Relaxed crystal structures

AgRh(SO4)2 (C2/m), relaxed in r2SCAN+rVV10:
{"group": "C2/m", "cell": {"a": 7.84, "b": 5.164, "c": 7.169, "beta": 94.55}, "sites": [["Ag", "2a", 0, 0, 0], ["Rh", "2c", 0, 0, 0.5], ["S", "4i", 0.3736, 0, 0.7163], ["O", "4i", 0.2572, 0, 0.5432], ["O", "4i", 0.2965, 0, 0.8921], ["O", "8j", 0.0123, 0.2644, 0.2909]]}

NaIr(SO4)2 (C2/m), relaxed in r2SCAN+rVV10:
{"group": "C2/m", "cell": {"a": 7.881, "b": 5.181, "c": 6.985, "beta": 92.71}, "sites": [["Na", "2a", 0, 0, 0], ["Ir", "2c", 0, 0, 0.5], ["S", "4i", 0.3661, 0, 0.721], ["O", "4i", 0.2571, 0, 0.5419], ["O", "4i", 0.2815, 0, 0.8986], ["O", "8j", 0.0203, 0.2653, 0.284]]}

NaCo(SO4)2 (C2/m), no spin, relaxed in r2SCAN+rVV10:
{"group": "C2/m", "cell": {"a": 7.674, "b": 5.042, "c": 6.874, "beta": 93.62}, "sites": [["Na", "2a", 0, 0, 0], ["Co", "2c", 0, 0, 0.5], ["S", "4i", 0.3684, 0, 0.7132], ["O", "4i", 0.2442, 0, 0.5405], ["O", "4i", 0.2952, 0, 0.9009], ["O", "8j", 0.0165, 0.259, 0.2991]]}

AgAl(SO4)2 (C2/m), relaxed in r2SCAN+rVV10:
{"group": "C2/m", "cell": {"a": 7.836, "b": 5.047, "c": 7.105, "beta": 92.94}, "sites": [["Ag", "2a", 0, 0, 0], ["Al", "2c", 0, 0, 0.5], ["S", "4i", 0.3638, 0, 0.7136], ["O", "4i", 0.2317, 0, 0.5582], ["O", "4i", 0.2987, 0, 0.8997], ["O", "8j", 0.0263, 0.2613, 0.3108]]}

AgCo(SO4)2 (C2/m), no spin, relaxed in r2SCAN+rVV10:
{"group": "C2/m", "cell": {"a": 7.696, "b": 5.046, "c": 7.048, "beta": 94.17}, "sites": [["Ag", "2a", 0, 0, 0], ["Co", "2c", 0, 0, 0.5], ["S", "4i", 0.3701, 0, 0.7092], ["O", "4i", 0.2441, 0, 0.5414], ["O", "4i", 0.3, 0, 0.8936], ["O", "8j", 0.0149, 0.259, 0.3038]]}

BaZr(PO4)2 (C2/m), relaxed in r2SCAN+rVV10:
{"group": "C2/m", "cell": {"a": 8.428, "b": 5.33, "c": 7.874, "beta": 93.98}, "sites": [["Ba", "2a", 0, 0, 0], ["Zr", "2c", 0, 0, 0.5], ["P", "4i", 0.3687, 0, 0.7202], ["O", "4i", 0.2347, 0, 0.578], ["O", "4i", 0.3133, 0, 0.8986], ["O", "8j", 0.0279, 0.2644, 0.3069]]}

NaRh(SO4)2 (C2/m), relaxed in r2SCAN+rVV10:
{"group": "C2/m", "cell": {"a": 7.845, "b": 5.175, "c": 6.959, "beta": 92.85}, "sites": [["Na", "2a", 0, 0, 0], ["Rh", "2c", 0, 0, 0.5], ["S", "4i", 0.367, 0, 0.7197], ["O", "4i", 0.2561, 0, 0.5411], ["O", "4i", 0.2833, 0, 0.8988], ["O", "8j", 0.0192, 0.2651, 0.2858]]}

AgIr(SO4)2 (C2/m), relaxed in r2SCAN+rVV10:
{"group": "C2/m", "cell": {"a": 7.863, "b": 5.159, "c": 7.228, "beta": 94.79}, "sites": [["Ag", "2a", 0, 0, 0], ["Ir", "2c", 0, 0, 0.5], ["S", "4i", 0.3746, 0, 0.7173], ["O", "4i", 0.2586, 0, 0.5448], ["O", "4i", 0.298, 0, 0.8913], ["O", "8j", 0.0113, 0.2642, 0.2897]]}

AgGa(SO4)2 (C2/m), relaxed in r2SCAN+rVV10:
{"group": "C2/m", "cell": {"a": 7.85, "b": 5.13, "c": 7.134, "beta": 93.55}, "sites": [["Ag", "2a", 0, 0, 0], ["Ga", "2c", 0, 0, 0.5], ["S", "4i", 0.3682, 0, 0.7161], ["O", "4i", 0.2427, 0, 0.5526], ["O", "4i", 0.2967, 0, 0.8972], ["O", "8j", 0.0204, 0.2645, 0.3016]]}
